Relaxed point defects in Ca5Ge3O11 (P-1)

Each is one defect in a periodic cell, named by the atoms that it adds and removes. Nearby atoms may have rearranged, and its site needn't be the most stable one. Unless it was free, the lattice is the bulk crystal's, which may come from another functional.

Ca in place of one O atom (Ca31Ge18O65, charge +3, atomic moments summing to 0.6 μB), loosely relaxed in r2SCAN:
114
Lattice="8.4676 6.8162 -0.0013 -5.9065 0.6743 10.9418 6.5049 -6.1429 10.9605" pbc="T T T"
O 3.213 2.677 0.186
Ge 1.805 1.566 0.275
O 5.23 4.25 0.632
O 7.394 5.786 1.448
Ge 4.222 3.356 2.012
O 4.623 1.617 2.138
Ca 0.357 0.364 2.692
Ca 7.529 3.878 2.795
O 5.21 3.877 3.486
O 7.385 6.024 4.138
O 2.462 0.086 4.257
Ca 5.199 1.638 4.266
O 0.661 2.225 4.31
O 7.498 2.17 4.38
Ge 2.141 1.634 5.098
Ca 3.707 4.768 5.145
Ca 2.211 -1.891 5.391
Ge 5.852 -0.829 5.857
Ge 7.325 5.963 5.88
O 4.501 -1.917 6.321
O 5.841 5.024 6.325
O 5.574 0.81 6.51
Ca 6.753 2.774 6.504
O 8.698 5.07 6.576
O -1.203 0.688 6.728
O 1.995 1.475 6.845
O 8.774 1.637 6.793
O 4.162 3.335 7.273
O 11.112 3.355 7.269
Ge 3.885 -2.427 8.02
Ge 5.234 4.521 8.044
Ca 1.933 3.562 8.21
Ca 7.856 0.127 8.322
Ca 0.674 0.245 8.27
Ca -2.883 1.149 8.289
Ca 4.076 1.165 8.349
Ca 9.097 3.609 8.418
Ca 11.212 1.22 8.487
O 5.111 -3.509 8.618
O 6.66 3.635 8.63
O 3.193 -0.971 8.681
O -0.321 3.458 8.702
O 4.528 5.926 8.766
O 8.982 1.585 9.641
O 1.911 1.664 9.649
O 5.9 0.615 9.663
O 7.448 -1.644 9.766
O 0.536 -1.513 9.817
O -1.205 0.606 9.776
O 12.797 0.564 9.944
O 1.933 5.145 9.891
O 2.613 -3.687 10.374
O 4.161 3.117 10.425
Ge 6.186 -0.802 10.709
Ge -0.782 -0.817 10.764
Ca -0.323 2.48 10.812
Ca 4.945 -4.094 10.921
Ca 6.451 2.664 10.864
Ge 0.719 5.94 10.887
Ca 2.611 -1.35 10.972
Ca 9.362 -1.123 10.975
Ge 2.849 2.152 11.104
Ge 9.806 2.155 11.132
Ca 4.047 5.431 11.051
O 4.866 -1.777 11.341
O 6.362 5.046 11.445
O -3.847 0.687 12.045
O 3.329 0.67 11.964
O 10.229 0.724 12.084
O 8.538 2.9 12.113
O 6.956 -3.935 12.187
O 7.032 -0.255 12.199
O 1.623 2.812 12.218
O 0.025 -0.261 12.262
O 4.129 -4.421 13.096
O 5.753 2.336 13.116
Ca -2.136 0.055 13.344
O 3.875 4.861 13.347
O 2.33 -1.863 13.356
O 9.319 -1.811 13.38
Ca 5.01 0.192 13.503
Ca 1.619 0.759 13.516
Ca 0.062 -2.26 13.629
Ca 11.914 0.28 13.601
Ca 8.403 1.013 13.632
Ca 7.075 -2.209 13.652
Ge 3.585 -2.979 13.883
Ge 5.138 3.77 13.868
O -2.075 -2.032 14.612
O 4.887 -1.998 14.583
O -0.05 0.047 15.045
O 6.974 -0.091 15.082
O 3.383 0.679 15.186
O 10.328 0.677 15.213
O 8.687 2.909 15.27
O 3.057 -3.535 15.596
O 4.524 3.267 15.574
Ge 1.652 -4.6 16.049
Ge 3.133 2.217 15.991
Ca 3.305 -1.246 16.343
Ca 5.329 -3.539 16.51
Ca 6.82 3.212 16.506
Ge 6.968 -0.2 16.828
O 5.544 -1.241 17.285
O 8.423 -0.928 17.526
O 1.417 -0.795 17.52
O 6.782 1.312 17.729
O 1.578 -4.65 17.792
O 3.678 -2.735 18.315
Ge 4.935 -1.68 18.993
Ca 1.425 -2.589 19.084
Ca 8.787 0.894 19.288
O 4.258 -0.209 19.662
O 1.781 -4.311 20.558

Ca in place of one O atom (Ca31Ge18O65, charge -3, atomic moments summing to 0.7 μB), loosely relaxed in r2SCAN:
114
Lattice="8.4676 6.8162 -0.0013 -5.9065 0.6743 10.9418 6.5049 -6.1429 10.9605" pbc="T T T"
Ge 1.814 1.479 0.244
O 5.44 4.357 0.575
O 7.441 6.015 1.409
O 4.683 1.612 2.394
Ca 7.31 3.917 2.559
Ca 0.464 0.391 2.82
Ge 4.009 3.089 3.044
O 5.319 4.16 3.618
O 2.167 -0.543 4.192
O 7.522 5.862 4.179
O 0.734 2.113 4.256
O 7.775 2.498 4.446
Ca 9.431 4.558 4.579
O 3.412 2.788 4.737
Ca 3.365 5.052 5.243
Ge 1.985 1.663 5.542
Ca 5.739 2.781 5.594
Ge 6.062 -0.822 5.922
Ge 7.265 5.747 5.99
O 5.436 5.128 6.293
O 4.769 -1.908 6.469
Ca 2.77 -0.884 6.48
O 0.575 -1.346 6.671
O -1.4 0.559 6.688
O 5.819 0.76 6.677
O 9.117 1.488 6.809
O 0.911 2.478 6.87
O 3.955 3.317 7.417
O 2.762 -3.262 7.477
Ge 5.183 4.473 7.985
Ca 8.9 3.692 8.145
Ge 4.305 -2.634 8.325
Ca 7.911 0.197 8.334
Ca 0.627 0.538 8.296
Ca -2.887 1.087 8.321
Ca 11.085 1.258 8.323
Ca 1.908 3.794 8.34
Ca 4.438 1.355 8.525
O 6.533 3.423 8.458
O 10.064 -0.858 8.647
O 2.833 -0.13 8.559
O 4.681 5.863 8.891
O 8.98 1.818 9.6
O 7.524 -1.698 9.829
O 0.453 -1.559 9.803
O 1.393 2.111 9.791
O 6.074 0.612 9.869
O -1.215 0.664 9.853
O 12.717 0.712 9.887
O 2.065 5.402 9.918
O 4.049 3.006 10.408
O 2.722 -3.669 10.632
Ca 2.692 -1.317 10.589
Ge 6.327 -0.867 10.822
Ge -0.814 -0.802 10.781
Ca 6.55 2.716 10.81
Ca 9.629 -1.377 11.04
Ca 4.96 -4.127 11.061
Ge 2.629 2.177 11.064
Ge 9.813 2.188 11.142
Ca -0.543 2.602 11.091
Ca 4.103 5.457 11.07
O 6.344 4.954 11.311
O 4.911 -1.718 11.461
O 3.054 0.628 11.819
O 10.166 0.698 12.048
O -3.734 0.672 12.109
O 7.021 -3.932 12.175
O 8.544 2.9 12.168
O -0.089 -0.266 12.323
O 1.546 2.787 12.333
O 7.064 -0.355 12.363
O 5.749 2.121 13.015
O 4.213 -4.411 13.244
O 2.455 -1.827 13.241
Ca 4.732 0.041 13.237
O 9.344 -1.98 13.278
O 3.837 4.543 13.262
Ca 11.902 0.237 13.572
Ca 1.42 0.888 13.584
Ca 8.35 1.053 13.644
Ca 0.22 -2.209 13.674
Ca -2.084 0.113 13.685
Ca 7.138 -2.268 13.773
Ge 5.24 3.596 13.785
Ge 3.648 -2.913 13.924
O -1.938 -2.201 14.393
O 4.946 -1.901 14.6
O 0.12 -0.173 15.115
O 3.302 0.683 15.1
O 10.368 0.824 15.103
O 7.534 -0.409 15.249
O 8.701 2.962 15.34
O 4.688 3.147 15.522
O 3.055 -3.359 15.631
Ge 1.715 -4.513 16.045
Ge 3.22 2.197 16.006
Ca 3.522 -1.157 16.498
Ca 6.846 3.448 16.619
Ca 5.505 -3.594 16.654
Ge 6.974 -0.187 16.898
O 5.621 -1.259 17.323
O 6.493 1.396 17.453
O 1.629 -0.79 17.608
O 1.77 -4.694 17.77
O 8.415 -0.579 17.854
O 3.887 -2.786 18.428
O -0.557 -3.415 18.929
Ca 1.637 -2.606 19.103
Ge 5.143 -1.693 19.233
Ca 8.668 1.215 19.274
O 1.662 -4.428 20.594
O 3.78 -2.989 21.682
Ge 7.262 -0.024 21.798

Ca in place of one Ge atom (Ca31Ge17O66, charge -2), relaxed in r2SCAN:
114
Lattice="8.4676 6.8162 -0.0013 -5.9065 0.6743 10.9418 6.5049 -6.1429 10.9605" pbc="T T T"
O 3.207 2.586 0.037
Ge 1.811 1.521 0.249
O 5.312 4.36 0.453
O 7.519 5.817 1.343
Ca 4.082 3.041 2.37
Ca 0.303 0.435 2.69
Ca 7.54 3.933 2.791
O 5.467 4.189 3.646
O 7.484 6.102 4.147
O 2.257 -0.036 4.204
O 7.648 2.211 4.349
O 0.676 2.26 4.341
O 3.525 2.476 4.567
Ca 3.533 4.79 4.893
Ge 2.147 1.525 5.055
Ca 2.194 -1.927 5.347
Ca 5.651 2.649 5.37
Ge 5.885 -0.876 5.859
Ge 7.348 5.943 5.868
O 4.456 -1.9 6.332
O 5.921 4.944 6.313
O 0.335 -1.605 6.578
O 5.694 0.685 6.657
O -1.249 0.661 6.755
O 2.001 1.43 6.808
O 9.05 1.428 6.833
O 4.12 3.329 7.292
O 11.099 3.375 7.317
Ge 3.853 -2.379 8.048
Ge 5.33 4.414 7.982
Ca 8.855 3.513 8.15
Ca 1.974 3.563 8.162
Ca 0.737 0.21 8.264
Ca 7.655 0.278 8.264
Ca 4.115 1.191 8.327
Ca -2.829 1.106 8.371
Ca 11.13 1.236 8.495
O 5.138 -3.4 8.646
O -0.28 3.4 8.578
O 6.633 3.44 8.627
O 3.199 -0.923 8.736
O 4.682 5.851 8.749
O 10.239 -0.9 8.825
O 8.939 1.649 9.622
O 1.992 1.666 9.602
O 0.488 -1.649 9.67
O 5.83 0.627 9.742
O 7.485 -1.558 9.799
O -1.088 0.595 9.832
O 2.007 5.223 9.762
O 12.888 0.65 9.862
O 2.655 -3.694 10.44
O 4.203 3.116 10.433
Ge 6.174 -0.799 10.749
Ge -0.689 -0.883 10.76
Ca 4.941 -4.1 10.931
Ca -0.344 2.604 10.85
Ca 6.469 2.674 10.867
Ca 2.509 -1.353 11.053
Ca 9.491 -1.191 11.068
Ge 2.874 2.161 11.091
Ge 9.774 2.199 11.116
Ca 4.075 5.437 11.05
O 4.84 -1.785 11.343
O 6.393 5.065 11.432
O 3.202 0.698 12.04
O 10.277 0.771 12.025
O -3.804 0.701 12.096
O 1.69 3.015 12.082
O 7.028 -3.849 12.159
O 0.355 -0.594 12.168
O 8.5 2.856 12.152
O 6.925 -0.222 12.256
O -0.788 1.841 12.976
O 5.681 2.32 13.063
O 4.408 -4.557 13.223
O 2.416 -2.213 13.277
O 3.914 4.855 13.358
Ca -2.024 0.109 13.458
Ca 4.906 0.208 13.505
Ca 1.245 1.103 13.534
O 9.17 -1.371 13.633
Ca 11.916 0.109 13.563
Ca 8.477 0.873 13.637
Ca 0.173 -2.288 13.703
Ca 7.099 -2.137 13.708
Ge 3.735 -3.123 13.935
Ge 5.155 3.749 13.872
O -2.023 -2.091 14.605
O 4.924 -1.994 14.617
O 0.124 -0.269 15.07
O 6.845 0.095 15.126
O 3.38 0.648 15.189
O 10.403 0.77 15.193
O 8.752 2.969 15.407
O 4.593 3.222 15.586
O 3.176 -3.551 15.679
Ge 3.171 2.181 16.028
Ge 1.734 -4.573 16.104
Ca 3.266 -1.24 16.34
Ca 6.83 3.246 16.529
Ca 5.418 -3.532 16.619
Ge 6.897 -0.128 16.851
O 5.477 -1.174 17.308
O 8.358 -0.896 17.486
O 1.418 -0.88 17.598
O 1.658 -4.654 17.846
O 6.783 1.368 17.787
O 3.685 -2.743 18.383
Ge 4.943 -1.676 19.031
Ca 1.472 -2.563 19.177
Ca 8.8 0.898 19.254
O 1.725 -4.403 20.566
Ge 7.279 -0.156 21.755

Ca in place of one Ge atom (Ca31Ge17O66, charge -1, atomic moments summing to 0.9 μB), relaxed in r2SCAN:
114
Lattice="8.4676 6.8162 -0.0013 -5.9065 0.6743 10.9418 6.5049 -6.1429 10.9605" pbc="T T T"
O 3.23 2.564 0.076
Ge 1.813 1.515 0.249
O 5.314 4.343 0.433
O 7.516 5.816 1.341
Ca 4.072 3.027 2.35
Ca 0.294 0.441 2.693
Ca 7.566 3.949 2.806
O 5.477 4.13 3.617
O 7.492 6.071 4.147
O 2.236 -0.068 4.221
O 0.702 2.256 4.342
O 7.664 2.211 4.36
O 3.567 2.408 4.53
Ca 3.549 4.758 4.901
Ge 2.163 1.504 5.056
Ca 2.168 -1.951 5.386
Ca 5.674 2.644 5.398
Ge 5.88 -0.863 5.87
Ge 7.347 5.944 5.871
O 4.452 -1.891 6.334
O 5.912 4.947 6.299
O 0.32 -1.598 6.621
O -1.255 0.672 6.732
O 5.702 0.692 6.68
O 2.026 1.426 6.811
O 9.063 1.437 6.852
O 4.136 3.325 7.285
O 11.095 3.384 7.328
Ge 3.856 -2.372 8.049
Ge 5.329 4.429 7.976
Ca 1.984 3.565 8.138
Ca 8.871 3.543 8.215
Ca 0.732 0.224 8.262
Ca 7.667 0.274 8.269
Ca -2.855 1.116 8.327
Ca 4.123 1.195 8.344
Ca 11.13 1.229 8.475
O -0.276 3.409 8.541
O 5.14 -3.393 8.646
O 6.641 3.487 8.648
O 3.195 -0.918 8.741
O 4.665 5.86 8.739
O 10.239 -0.902 8.811
O 1.946 1.687 9.624
O 8.948 1.654 9.629
O 0.495 -1.596 9.778
O 7.496 -1.569 9.793
O -1.127 0.636 9.803
O 5.842 0.627 9.757
O 1.997 5.207 9.764
O 12.885 0.648 9.854
O 4.185 3.106 10.448
O 2.659 -3.677 10.451
Ge -0.76 -0.819 10.762
Ge 6.198 -0.805 10.751
Ca -0.303 2.653 10.753
Ca 4.948 -4.104 10.925
Ca 6.468 2.678 10.87
Ca 2.561 -1.348 11.029
Ca 4.055 5.437 11.039
Ca 9.498 -1.192 11.052
Ge 2.849 2.164 11.106
Ge 9.785 2.201 11.121
O 4.856 -1.776 11.36
O 6.369 5.077 11.448
O 3.186 0.695 12.05
O 10.273 0.768 12.03
O -3.799 0.7 12.108
O 1.661 2.988 12.125
O 7.031 -3.855 12.159
O 8.518 2.885 12.152
O 0.142 -0.364 12.254
O 6.967 -0.239 12.252
O -0.764 1.759 12.964
O 5.698 2.3 13.07
O 4.361 -4.547 13.202
O 2.405 -2.131 13.277
O 3.941 4.848 13.354
Ca -2.126 -0.005 13.503
Ca 4.926 0.184 13.494
O 9.219 -1.426 13.613
Ca 11.908 0.093 13.556
Ca 8.481 0.887 13.632
Ca 1.393 1.079 13.625
Ca 0.166 -2.268 13.706
Ca 7.111 -2.143 13.708
Ge 3.706 -3.103 13.91
Ge 5.161 3.722 13.882
O -2.02 -2.108 14.613
O 4.92 -2.007 14.601
O 0.108 -0.239 15.077
O 6.873 0.045 15.103
O 3.373 0.659 15.178
O 10.404 0.74 15.198
O 8.74 2.936 15.355
O 3.145 -3.543 15.649
O 4.606 3.215 15.599
Ge 1.722 -4.586 16.081
Ge 3.186 2.183 16.052
Ca 3.261 -1.243 16.331
Ca 6.855 3.253 16.54
Ca 5.41 -3.527 16.583
Ge 6.91 -0.139 16.833
O 5.477 -1.169 17.282
O 8.37 -0.903 17.478
O 1.418 -0.877 17.589
O 1.63 -4.642 17.824
O 6.787 1.36 17.763
O 3.683 -2.739 18.359
Ge 4.943 -1.668 18.999
Ca 1.469 -2.563 19.163
Ca 8.798 0.892 19.247
O 1.731 -4.399 20.565
Ge 7.276 -0.153 21.75

Ge in place of one O atom (Ca30Ge19O65, charge +2), loosely relaxed in r2SCAN:
114
Lattice="8.4676 6.8162 -0.0013 -5.9065 0.6743 10.9418 6.5049 -6.1429 10.9605" pbc="T T T"
Ge 1.684 1.411 0.155
O 5.247 4.182 0.395
O 7.421 5.728 1.483
Ca 0.425 0.37 2.701
Ca 7.697 3.844 2.821
Ge 4.222 2.942 2.901
O 5.465 3.969 3.657
O 2.306 -0.023 4.185
O 7.542 6.075 4.201
O 0.747 2.246 4.344
O 7.716 2.209 4.422
O 3.637 2.462 4.62
Ge 2.178 1.497 5.078
Ca 3.573 4.766 5.312
Ca 2.259 -1.956 5.355
Ca 5.831 2.61 5.63
Ge -1.078 -0.785 5.944
Ge 5.774 -0.843 5.924
O 5.918 5.031 6.294
O 4.323 -1.761 6.39
O 0.374 -1.508 6.628
O -1.237 0.762 6.745
O 5.762 0.714 6.784
O 9.078 1.331 6.816
O 2.097 1.513 6.821
O 10.978 3.405 7.219
O 4.082 3.464 7.286
Ca 8.75 3.469 7.927
Ge 5.293 4.546 7.998
Ca 0.916 0.188 8.243
O 5.093 -3.46 8.336
Ge 3.602 -2.464 8.278
Ca 7.72 0.184 8.282
Ca 1.9 3.579 8.259
Ca -2.704 1.237 8.444
Ca 4.178 1.236 8.397
Ca 11.016 1.238 8.373
O -0.369 3.357 8.541
O 6.584 3.539 8.587
O 3.124 -0.807 8.716
O 4.621 5.978 8.742
O 10.178 -0.932 8.84
O 8.958 1.883 9.531
O -0.91 0.334 9.687
O 1.934 1.671 9.677
O 7.446 -1.683 9.79
O 5.936 0.659 9.836
O 1.834 5.432 9.753
O 2.943 -3.259 9.89
O 0.588 -2.094 10.053
O 12.35 0.778 10.407
O -2.81 2.886 10.388
O 4.13 3.145 10.405
Ca 5.16 -3.912 10.683
Ge -0.679 -1.006 10.817
Ge 6.318 -0.769 10.809
Ca -0.422 2.544 10.817
Ca 6.456 2.73 10.836
Ge 9.697 2.97 10.778
Ca 9.489 -1.63 11.043
Ca 2.714 -1.111 11.03
Ge 13.053 -0.858 10.958
Ca 4.043 5.419 11.04
Ge 2.819 2.218 11.138
O 6.34 5.039 11.431
O 4.941 -1.66 11.468
Ge 11.064 1.281 11.758
O -3.829 0.633 12.03
O 3.235 0.813 12.134
O 1.567 2.985 12.128
O 8.477 3.003 12.137
O 7.041 -3.898 12.19
O 0.138 -0.352 12.257
O 7.255 -0.338 12.267
O 3.978 -4.589 12.857
O -1.09 2.17 13.091
O 5.898 2.206 13.137
O 2.408 -2.041 13.206
O 9.433 -2.165 13.326
O 3.986 4.657 13.295
Ca -2.048 0.073 13.452
Ca 4.929 0.104 13.506
Ca 1.322 1.114 13.646
Ca 8.126 1.266 13.648
Ca 7.189 -2.206 13.716
Ge 3.636 -3.109 13.798
Ca 0.183 -2.171 13.776
Ge 5.277 3.645 13.908
Ca 12.103 0.007 14.013
O 4.962 -2.184 14.491
O -1.996 -2.072 14.61
O 0.02 -0.099 15.111
O 6.937 -0.1 15.102
O 3.359 0.584 15.134
O 10.258 0.609 15.191
O 8.725 2.931 15.344
O 3.141 -3.687 15.492
O 4.698 3.119 15.593
Ge 1.692 -4.656 16.028
Ge 3.263 2.107 16.015
Ca 3.171 -1.305 16.312
Ca 5.419 -3.48 16.563
Ge 6.878 -0.141 16.849
Ca 6.996 3.402 16.808
O 5.425 -1.138 17.268
O 1.346 -0.913 17.545
O 8.301 -0.937 17.549
O 1.682 -4.671 17.768
O 6.803 1.346 17.803
O 3.646 -2.722 18.242
Ge 4.885 -1.681 18.979
Ca 1.451 -2.612 19.089
Ca 8.883 0.868 19.151
O 1.266 -4.418 20.633

Ge in place of one O atom (Ca30Ge19O65, charge +4), loosely relaxed in r2SCAN:
114
Lattice="8.4676 6.8162 -0.0013 -5.9065 0.6743 10.9418 6.5049 -6.1429 10.9605" pbc="T T T"
Ge 1.772 1.414 0.15
O 5.242 4.348 0.476
O 7.505 5.734 1.454
Ca 0.44 0.389 2.697
Ca 7.703 3.842 2.815
Ge 4.224 2.972 2.894
O 5.496 3.955 3.661
O 2.324 -0.03 4.178
O 7.477 6.118 4.161
O 0.767 2.238 4.363
O 7.729 2.213 4.439
O 3.635 2.474 4.604
Ge 2.2 1.486 5.082
Ca 2.2 -1.973 5.256
Ca 3.605 4.788 5.306
Ca 5.804 2.599 5.61
Ge -1.093 -0.776 5.903
Ge 5.821 -0.825 5.863
O 4.346 -1.792 6.306
O 5.94 5.008 6.3
O 0.378 -1.517 6.547
O -1.198 0.744 6.766
O 5.738 0.684 6.776
O 9.104 1.291 6.801
O 2.153 1.445 6.826
O 4.103 3.448 7.284
O 11.003 3.418 7.343
Ca 8.686 3.423 7.742
Ge 3.779 -2.31 7.998
Ge 5.309 4.531 8.004
Ca 0.87 0.183 8.217
Ca 1.913 3.566 8.235
Ca 7.691 0.154 8.259
Ca 11.021 1.185 8.311
Ca -2.72 1.24 8.414
Ca 4.143 1.24 8.393
O 5.072 -3.377 8.499
O -0.35 3.398 8.555
O 6.593 3.518 8.615
O 4.645 5.967 8.747
O 3.152 -0.898 8.807
O 10.176 -0.921 8.846
O 8.942 1.893 9.474
O 1.95 1.632 9.648
O -0.932 0.409 9.697
O 1.869 5.393 9.735
O 7.421 -1.695 9.766
O 5.91 0.641 9.819
O 0.54 -2.01 9.937
O 12.52 0.826 10.352
O 4.087 3.16 10.405
Ge 9.319 3.149 10.636
Ca 5.349 -3.873 10.73
O 2.657 -3.713 10.699
Ge -0.736 -0.927 10.808
Ge 6.304 -0.778 10.799
Ca -0.439 2.623 10.807
Ca 6.28 2.692 10.849
Ge 0.718 5.972 10.918
Ca 9.455 -1.609 11.029
Ca 4.035 5.441 11.044
Ca 2.72 -1.131 11.114
Ge 2.788 2.203 11.12
O 6.355 5.01 11.418
O 4.934 -1.684 11.466
Ge 11.29 1.474 11.615
O -3.773 0.631 12.02
O 3.242 0.816 12.128
O 1.549 2.985 12.112
O 8.488 2.969 12.145
O 7.158 -3.868 12.199
O 0.184 -0.392 12.227
O 7.258 -0.345 12.245
O 4.119 -4.58 12.856
O -1.122 2.2 13.057
O 5.907 2.193 13.138
O 2.443 -2.043 13.289
O 4.003 4.677 13.334
O 9.491 -2.042 13.354
Ca -2.032 0.097 13.471
Ca 4.948 0.089 13.516
Ca 1.339 1.126 13.625
Ca 8.174 1.211 13.653
Ge 3.696 -3.119 13.817
Ca 0.208 -2.162 13.792
Ca 7.241 -2.197 13.754
Ca 12.081 -0.053 13.9
Ge 5.285 3.632 13.897
O 5.01 -2.183 14.51
O -1.975 -2.105 14.616
O -0.012 -0.08 15.061
O 6.949 -0.08 15.104
O 3.347 0.567 15.108
O 10.276 0.61 15.114
O 8.758 2.918 15.316
O 3.196 -3.728 15.491
O 4.712 3.098 15.6
Ge 1.727 -4.677 15.998
Ge 3.269 2.078 15.997
Ca 3.206 -1.331 16.283
Ca 5.442 -3.492 16.573
Ca 6.943 3.297 16.64
Ge 6.899 -0.154 16.851
O 5.434 -1.128 17.272
O 1.342 -0.939 17.499
O 8.327 -0.937 17.542
O 1.703 -4.699 17.739
O 6.823 1.349 17.79
O 3.654 -2.716 18.239
Ge 4.886 -1.671 18.979
Ca 1.462 -2.63 19.059
Ca 8.918 0.851 19.151
O 1.336 -4.407 20.628
O 3.743 -3.207 21.336

Ge in place of one O atom (Ca30Ge19O65, charge +6), loosely relaxed in r2SCAN:
114
Lattice="8.4676 6.8162 -0.0013 -5.9065 0.6743 10.9418 6.5049 -6.1429 10.9605" pbc="T T T"
Ge 1.914 1.424 0.178
O 7.523 5.702 1.515
Ca 0.491 0.398 2.723
Ge 4.206 2.907 2.908
Ca 7.728 3.816 2.86
O 5.502 3.919 3.599
O 2.321 -0.045 4.194
O 7.5 6.074 4.154
O 0.768 2.225 4.36
O 7.7 2.176 4.438
O 3.612 2.474 4.613
Ge 2.189 1.469 5.101
Ca 2.168 -2.007 5.246
Ca 3.575 4.778 5.336
Ca 5.78 2.588 5.599
Ge 5.789 -0.836 5.83
Ge 7.367 6.007 5.896
O 4.293 -1.764 6.274
O 5.911 5.001 6.297
O 0.358 -1.561 6.554
O -1.206 0.721 6.74
O 5.716 0.668 6.758
O 9.067 1.242 6.794
O 2.134 1.437 6.843
O 4.111 3.394 7.273
O 10.977 3.393 7.342
Ca 8.661 3.398 7.762
Ge 3.764 -2.325 7.96
Ge 5.28 4.506 8.003
Ca 0.835 0.147 8.175
Ca 7.599 0.144 8.216
Ca 10.94 1.129 8.181
O 5.104 -3.393 8.34
Ca 1.926 3.527 8.277
Ca -2.791 1.156 8.353
Ca 4.1 1.202 8.364
O -0.312 3.325 8.678
O 6.589 3.568 8.675
O 4.542 5.91 8.746
O 3.153 -0.938 8.816
O 10.278 -0.985 8.937
O 8.932 1.787 9.468
O -1.015 0.244 9.624
O 1.872 1.533 9.711
O 1.681 5.393 9.737
O 7.279 -1.761 9.77
O 5.897 0.682 9.799
O 0.538 -2.126 9.98
O 13.087 1.176 10.231
O 3.99 3.163 10.337
Ca 5.736 -3.543 10.527
O -2.608 3.029 10.542
O 2.63 -3.786 10.621
Ge 9.272 3.023 10.649
Ge -0.753 -1.029 10.793
Ge 6.289 -0.69 10.821
Ca -0.411 2.247 10.781
Ge 13.252 -0.531 10.937
Ca 6.197 2.685 10.86
Ca 9.328 -1.536 11.036
Ca 2.66 -1.04 11.094
Ge 2.72 2.226 11.133
Ca 4.087 5.41 11.062
Ge 11.81 1.644 11.409
O 4.922 -1.582 11.518
O 6.374 4.929 11.502
O 11.432 -0.111 11.6
O -3.731 0.601 12.015
O 1.451 3.04 12.074
O 7.241 -3.882 12.202
O 0.179 -0.365 12.152
O 7.37 -0.361 12.194
O 3.201 0.882 12.179
O 8.581 2.822 12.207
O 4.031 -4.628 12.951
O -1.108 2.14 13.085
O 5.907 2.138 13.147
O 2.403 -2.075 13.186
O 9.541 -2.07 13.293
O 4.005 4.605 13.297
Ca -2.032 0.045 13.507
Ca 4.887 0.072 13.532
Ca 1.283 1.139 13.644
Ca 8.102 1.188 13.734
Ge 3.638 -3.075 13.844
Ca 0.184 -2.186 13.77
Ca 7.266 -2.204 13.767
Ge 5.281 3.579 13.908
Ca 12.048 -0.049 13.982
O 4.996 -2.196 14.498
O -1.99 -2.15 14.624
O -0.048 -0.112 15.029
O 6.947 -0.181 15.136
O 3.319 0.527 15.118
O 10.223 0.607 15.104
O 8.732 2.928 15.328
O 3.159 -3.704 15.497
O 4.685 3.061 15.603
Ge 1.696 -4.678 15.987
Ge 3.24 2.046 15.988
Ca 3.262 -1.309 16.365
Ca 5.441 -3.516 16.566
Ca 6.942 3.305 16.666
Ge 6.912 -0.203 16.888
O 5.471 -1.189 17.351
O 1.331 -0.927 17.46
O 8.346 -0.943 17.613
O 1.711 -4.728 17.726
O 6.816 1.329 17.773
O 3.695 -2.759 18.288
Ca 1.495 -2.645 18.923
Ge 4.94 -1.756 19.064
Ca 8.888 0.898 19.154
O 1.578 -4.343 20.568
